Relaxed point defects in Al4Mg3HgSe10 (C2)

Each is one defect in a periodic cell, named by the atoms that it adds and removes. Nearby atoms may have rearranged, and its site needn't be the most stable one. Unless it was free, the lattice is the bulk crystal's, which may come from another functional.

Mg in place of one Al atom (Al35Hg9Mg28Se90, charge -1), relaxed in r2SCAN:
162
Lattice="8.7059 -13.7494 5.8919 8.7059 13.7494 5.8919 -0.0051 0 17.6376" pbc="T T T"
Se 1.388 1.287 1.572
Al 2.904 0.015 2.949
Se 4.418 1.289 4.313
Se 4.477 -4.373 4.486
Se 1.576 -1.162 4.532
Se 4.238 6.551 4.513
Al 8.706 -8.44 5.892
Al 5.814 -5.77 5.907
Mg 2.885 -2.873 5.867
Mg 8.706 -2.885 5.892
Mg 2.882 2.637 5.881
Mg 8.706 2.731 5.891
Al 5.756 5.317 5.948
Mg 8.705 7.943 5.892
Se 4.21 -1.194 7.237
Se 10.013 -1.182 7.237
Se 10.249 -7.193 7.263
Se 7.168 -4.383 7.33
Se 7.345 -9.657 7.428
Se 4.379 4.047 7.439
Se 10.291 4.122 7.41
Se 7.247 6.471 7.351
Se 10.19 9.408 7.375
Se 1.372 1.258 7.457
Se 7.198 1.307 7.453
Hg 8.815 11.272 8.742
Al 8.7 -11.078 8.83
Mg 8.721 -5.822 8.832
Hg 5.798 -2.411 8.842
Hg 11.615 -2.402 8.836
Al 2.894 -0.004 8.828
Al 8.704 0.027 8.821
Al 5.78 2.672 8.825
Al 11.606 2.695 8.824
Mg 5.79 7.9 8.824
Mg 11.652 7.939 8.844
Se 10.058 -9.667 10.236
Se 4.403 1.269 10.199
Se 10.207 1.307 10.193
Se 7.134 4.077 10.246
Se 12.972 4.095 10.243
Se 4.449 -4.389 10.339
Se 10.258 -4.379 10.345
Se 7.359 9.358 10.323
Se 7.177 -7.198 10.38
Se 1.59 -1.21 10.417
Se 7.398 -1.173 10.418
Se 13.163 -1.132 10.433
Se 4.242 6.551 10.402
Se 10.082 6.561 10.393
Al 8.706 -8.439 11.774
Al 5.811 -5.781 11.755
Al 11.605 -5.773 11.776
Mg 2.89 -2.906 11.784
Mg 8.704 -2.883 11.764
Mg 14.477 -2.858 11.755
Mg 2.903 2.673 11.761
Mg 8.7 2.681 11.774
Mg 14.509 2.666 11.779
Al 5.791 5.315 11.774
Al 11.61 5.319 11.775
Al 8.695 7.972 11.754
Se 4.22 -1.191 13.101
Se 10.013 -1.188 13.121
Se 7.342 6.554 13.147
Se 10.236 -7.187 13.154
Se 7.154 -4.383 13.184
Se 12.953 -4.383 13.202
Se 15.819 -1.211 13.155
Se 13.147 6.56 13.164
Se 10.055 9.358 13.184
Se 7.346 -9.661 13.309
Se 1.389 1.287 13.322
Se 7.193 1.289 13.342
Se 4.433 4.096 13.314
Se 10.253 4.096 13.316
Se 13.009 1.281 13.36
Al 8.704 -11.082 14.71
Mg 8.704 -5.812 14.71
Hg 5.785 -2.426 14.721
Hg 11.624 -2.426 14.7
Al 2.89 -0.006 14.689
Al 8.704 0.011 14.711
Al 14.518 -0.006 14.733
Al 5.795 2.675 14.707
Al 11.612 2.675 14.713
Mg 5.81 7.932 14.709
Mg 11.597 7.932 14.712
Hg 8.705 11.317 14.71
Se 10.061 -9.662 16.111
Se 4.398 1.282 16.062
Se 10.214 1.289 16.079
Se 16.019 1.288 16.099
Se 7.153 4.095 16.105
Se 12.973 4.095 16.105
Se 4.454 -4.383 16.218
Se 10.253 -4.384 16.237
Se 7.352 9.358 16.236
Se 7.172 -7.187 16.267
Se 1.589 -1.209 16.268
Se 7.394 -1.186 16.301
Se 13.187 -1.19 16.322
Se 4.26 6.56 16.257
Se 10.066 6.555 16.274
Al 8.702 -8.439 17.646
Al 5.802 -5.773 17.645
Mg 14.517 -2.907 17.637
Mg 2.898 2.666 17.642
Mg 8.706 2.681 17.647
Al 5.797 5.319 17.646
Al 11.616 5.316 17.646
Al 11.596 -5.781 17.666
Mg 2.93 -2.858 17.667
Mg 8.703 -2.884 17.657
Mg 14.504 2.674 17.659
Al 8.712 7.973 17.667
Se 10.231 -7.198 19.041
Se 10.009 -1.175 19.004
Se 15.817 -1.212 19.005
Se 4.244 -1.133 18.99
Se 7.326 6.562 19.028
Se 13.165 6.551 19.019
Se 7.149 -4.38 19.076
Se 12.958 -4.389 19.082
Se 10.048 9.359 19.097
Se 7.349 -9.667 19.184
Se 7.2 1.306 19.228
Se 13.005 1.268 19.221
Se 4.435 4.095 19.177
Se 10.272 4.077 19.174
Al 8.707 -11.078 20.59
Mg 8.686 -5.823 20.588
Hg 5.793 -2.403 20.587
Hg 11.612 -2.412 20.58
Al 8.704 0.027 20.601
Al 14.514 -0.004 20.593
Al 5.8 2.694 20.596
Al 11.627 2.671 20.595
Mg 5.755 7.941 20.576
Mg 11.617 7.901 20.596
Hg 8.594 11.273 20.681
Se 10.062 -9.658 21.993
Se 10.209 1.308 21.968
Se 16.036 1.26 21.963
Se 13.027 4.045 21.981
Se 7.115 4.121 22.01
Se 7.217 9.409 22.046
Se 10.239 -4.383 22.09
Se 10.16 6.472 22.07
Se 7.159 -7.193 22.158
Se 7.394 -1.181 22.185
Se 13.197 -1.192 22.185
Al 11.593 -5.77 23.514
Mg 14.525 2.636 23.539
Al 11.651 5.317 23.472
Mg 14.522 -2.872 23.555
Se 12.929 -4.372 24.934
Se 15.831 -1.162 24.891
Se 13.17 6.55 24.907
Se 12.989 1.289 25.107
Al 14.502 0.015 26.473
Se 16.019 1.288 27.849
